Relaxed structures: F-43m CdSe(110) on C2/m BaBiO3(10-1)

2 cells of CdSe(110) on 1 of BaBiO3(10-1), with [001] along [010]; the film is strained by +0.4% and +0.2% in the plane and −0.2% along its normal. The learned potential PET-MAD placed the film on the substrate, for up to three pairs of terminations. DFT then relaxed up to 6 Å on each side of the interface, with the rest of the substrate held and the rest of the film rigid, and the same atoms of each slab alone.

The interface (16 Ba, 16 Bi, 22 Cd, 48 O and 22 Se atoms), relaxed in r2SCAN+rVV10:
124
Lattice="6.1331 0 0 0 8.6556 0 0 0 60.48" pbc="T T F"
O 1.49 0.097 6.611
O 5.371 4.506 6.632
Bi 3.507 4.467 7.449
O 3.311 2.231 7.572
Ba 0.278 2.336 7.568
Ba 0.275 6.613 7.663
Bi 3.131 0.16 7.789
O 3.291 6.722 7.881
O 5.064 0.221 8.62
O 1.375 4.226 9.218
O 4.391 4.359 9.408
O 2.088 0.281 9.568
O 0.04 6.57 10.365
Bi 0.064 0.116 10.745
Ba 3.066 2.462 10.711
Bi 6.121 4.487 10.717
Ba 3.079 6.559 10.732
O 6.054 2.412 11.091
O 1.487 4.775 12.214
O 4.646 4.775 12.214
O 1.579 8.407 12.35
O 4.554 8.407 12.35
O 3.067 2.17 13.379
Bi 3.067 0.09 13.831
Bi 3.067 4.418 13.831
Ba 0 6.59 13.79
Ba 0 2.246 13.872
O 3.067 6.667 14.283
O 1.579 0.429 15.312
O 4.554 0.429 15.312
O 1.487 4.061 15.448
O 4.646 4.061 15.448
O 0 6.479 16.476
Bi 0 0.072 16.929
Ba 3.067 2.245 16.888
Bi 0 4.4 16.929
Ba 3.067 6.555 16.969
O 0 2.321 17.381
O 1.487 4.739 18.41
O 4.646 4.739 18.41
O 1.579 8.371 18.545
O 4.554 8.371 18.545
O 3.067 2.133 19.574
Bi 3.067 0.054 20.026
Bi 3.067 4.382 20.026
Ba 0 6.554 19.986
Ba 0 2.209 20.067
O 3.067 6.63 20.479
O 1.579 0.393 21.508
O 4.554 0.393 21.508
O 1.487 4.025 21.643
O 4.646 4.025 21.643
O 0 6.443 22.672
Bi 0 0.036 23.124
Ba 3.067 2.209 23.083
Bi 0 4.364 23.124
Ba 3.067 6.519 23.165
O 0 2.285 23.576
O 1.487 4.702 24.605
O 4.646 4.702 24.605
O 1.579 8.335 24.741
O 4.554 8.335 24.741
O 3.246 2.088 25.775
Ba 0.009 6.523 26.132
Bi 3.089 0.008 26.211
Bi 3.064 4.318 26.228
Ba 6.117 2.136 26.257
O 3.126 6.583 26.6
O 1.698 0.4 27.682
O 4.653 0.274 27.761
O 1.367 3.778 27.89
O 4.507 4.107 27.959
O 0.372 6.49 28.683
Ba 3.025 6.46 29.24
Ba 3.059 2.145 29.325
Bi 6.112 4.373 29.347
Bi 6.082 8.571 29.334
O 5.593 2.19 30.073
O 4.698 7.697 30.698
O 2.279 4.369 30.762
Se 1.798 0.127 32.046
Cd 0.028 2.105 32.149
Cd 5.994 6.947 32.246
Se 1.39 4.541 32.317
Cd 3.081 0.039 34.299
Se 4.636 2.205 34.287
Cd 3.159 4.378 34.319
Se 4.635 6.551 34.433
Se 1.579 0.076 36.478
Cd 0.028 2.22 36.45
Se 1.588 4.361 36.461
Cd 0.113 6.546 36.52
Cd 3.12 0.05 38.622
Se 4.648 2.213 38.621
Cd 3.12 4.377 38.622
Se 4.648 6.541 38.621
Se 1.581 0.05 40.777
Cd 0.053 2.213 40.777
Se 1.581 4.377 40.777
Cd 0.053 6.541 40.777
Cd 3.12 0.05 42.933
Se 4.648 2.213 42.932
Cd 3.12 4.377 42.933
Se 4.648 6.541 42.932
Se 1.581 0.05 45.088
Cd 0.053 2.213 45.088
Se 1.581 4.377 45.088
Cd 0.053 6.541 45.088
Cd 3.12 0.05 47.244
Se 4.648 2.213 47.243
Cd 3.12 4.377 47.244
Se 4.648 6.541 47.243
Cd 0.093 2.224 49.345
Cd 0.093 6.551 49.345
Se 1.625 0.06 49.428
Se 1.625 4.388 49.428
Se 4.66 2.234 51.493
Se 4.66 6.561 51.493
Cd 3.133 0.07 51.662
Cd 3.133 4.397 51.662
Cd 0.53 2.235 53.146
Cd 0.53 6.563 53.146
Se 1.743 0.07 53.877
Se 1.743 4.398 53.877

The strained slab of F-43m CdSe(110) alone (22 Cd and 22 Se atoms), relaxed in r2SCAN+rVV10:
44
Lattice="6.1331 0 0 0 8.6556 0 0 0 35.84" pbc="T T F"
Se 1.738 0.059 6.977
Se 1.738 4.387 6.977
Cd 0.529 2.224 7.708
Cd 0.529 6.551 7.708
Cd 3.136 0.058 9.19
Cd 3.136 4.386 9.19
Se 4.664 2.222 9.361
Se 4.664 6.549 9.361
Se 1.627 0.049 11.421
Se 1.627 4.377 11.421
Cd 0.098 2.212 11.508
Cd 0.098 6.54 11.508
Cd 3.12 0.037 13.608
Se 4.648 2.201 13.608
Cd 3.12 4.365 13.608
Se 4.648 6.529 13.608
Se 1.582 0.037 15.763
Cd 0.054 2.201 15.764
Se 1.582 4.365 15.763
Cd 0.054 6.529 15.764
Cd 3.12 0.037 17.919
Se 4.648 2.201 17.919
Cd 3.12 4.365 17.919
Se 4.648 6.529 17.919
Se 1.582 0.037 20.074
Cd 0.054 2.201 20.075
Se 1.582 4.365 20.074
Cd 0.054 6.529 20.075
Cd 3.12 0.037 22.23
Se 4.648 2.201 22.23
Cd 3.12 4.365 22.23
Se 4.648 6.529 22.23
Cd 0.094 2.212 24.331
Cd 0.094 6.54 24.331
Se 1.625 0.048 24.415
Se 1.625 4.376 24.415
Se 4.66 2.222 26.479
Se 4.66 6.549 26.479
Cd 3.134 0.058 26.649
Cd 3.134 4.385 26.649
Cd 0.53 2.223 28.132
Cd 0.53 6.551 28.132
Se 1.744 0.058 28.863
Se 1.744 4.386 28.863

The interface (16 Ba, 16 Bi, 22 Cd, 48 O and 22 Se atoms), relaxed in r2SCAN+rVV10:
124
Lattice="6.1331 0 0 0 8.6556 0 0 0 60.48" pbc="T T F"
O 1.368 4.57 6.579
O 4.737 4.576 6.572
Bi 3.058 0.149 7.676
Ba 6.117 2.633 7.666
Bi 3.056 4.475 7.656
Ba 6.12 6.391 7.725
O 3.075 2.362 7.76
O 3.054 6.538 8.168
O 1.523 0.304 9.055
O 4.564 0.287 9.091
O 1.545 4.189 9.384
O 4.594 4.196 9.384
O 0.002 6.518 10.395
Ba 3.062 2.281 10.662
Bi 6.129 0.086 10.757
Bi 0 4.454 10.826
Ba 3.065 6.551 10.807
O 6.13 2.384 11.165
O 1.487 4.775 12.272
O 4.646 4.775 12.272
O 1.579 8.407 12.408
O 4.554 8.407 12.408
O 3.067 2.17 13.437
Ba 0 6.59 13.848
Bi 3.067 0.09 13.889
Ba 0 2.246 13.93
Bi 3.067 4.418 13.889
O 3.067 6.667 14.341
O 1.579 0.429 15.37
O 4.554 0.429 15.37
O 1.487 4.061 15.505
O 4.646 4.061 15.505
O 0 6.479 16.534
Ba 3.067 2.245 16.946
Bi 0 0.072 16.987
Bi 0 4.4 16.987
Ba 3.067 6.555 17.027
O 0 2.321 17.439
O 1.487 4.739 18.468
O 4.646 4.739 18.468
O 1.579 8.371 18.603
O 4.554 8.371 18.603
O 3.067 2.133 19.632
Ba 0 6.554 20.044
Bi 3.067 0.054 20.084
Ba 0 2.209 20.125
Bi 3.067 4.382 20.084
O 3.067 6.63 20.536
O 1.579 0.393 21.565
O 4.554 0.393 21.565
O 1.487 4.025 21.701
O 4.646 4.025 21.701
O 0 6.443 22.73
Ba 3.067 2.209 23.141
Bi 0 0.036 23.182
Bi 0 4.364 23.182
Ba 3.067 6.519 23.223
O 0 2.285 23.634
O 1.487 4.702 24.663
O 4.646 4.702 24.663
O 1.579 8.335 24.799
O 4.554 8.335 24.799
O 3.241 2.084 25.844
Ba 0.013 6.542 26.163
Bi 3.08 0.006 26.275
Ba 6.132 2.134 26.345
Bi 3.08 4.329 26.276
O 3.119 6.57 26.628
O 1.627 0.428 27.704
O 4.555 0.195 27.849
O 4.647 4.095 27.911
O 1.505 3.789 28.111
O 0.528 6.523 28.658
Ba 3.127 2.064 29.336
Ba 3.113 6.52 29.279
Bi 6.115 4.409 29.397
Bi 0.018 8.475 29.44
O 5.657 2.294 30.199
O 2.163 8.593 30.708
O 5.019 7.287 30.849
Se 1.967 4.526 32.032
Cd 0.262 2.407 32.199
Cd 0.149 6.48 32.349
Se 1.703 0.106 32.442
Cd 3.625 0.058 34.295
Cd 3.247 4.408 34.312
Se 4.918 2.332 34.359
Se 4.896 6.468 34.552
Se 1.926 0.119 36.423
Cd 0.332 2.229 36.51
Se 1.841 4.394 36.535
Cd 0.431 6.616 36.585
Cd 3.4 0.092 38.655
Se 4.928 2.256 38.655
Cd 3.4 4.42 38.655
Se 4.928 6.583 38.655
Se 1.861 0.092 40.81
Cd 0.333 2.256 40.811
Se 1.861 4.419 40.81
Cd 0.333 6.583 40.811
Cd 3.4 0.092 42.966
Se 4.928 2.256 42.966
Cd 3.4 4.42 42.966
Se 4.928 6.583 42.966
Se 1.861 0.092 45.121
Cd 0.333 2.256 45.122
Se 1.861 4.419 45.121
Cd 0.333 6.583 45.122
Cd 3.4 0.092 47.277
Se 4.928 2.256 47.277
Cd 3.4 4.42 47.277
Se 4.928 6.583 47.277
Cd 0.373 2.266 49.378
Cd 0.373 6.594 49.378
Se 1.905 0.102 49.462
Se 1.905 4.43 49.462
Se 4.94 2.276 51.526
Se 4.94 6.604 51.526
Cd 3.413 0.112 51.696
Cd 3.413 4.44 51.696
Cd 0.81 2.277 53.179
Cd 0.81 6.605 53.179
Se 2.023 0.112 53.91
Se 2.023 4.44 53.91
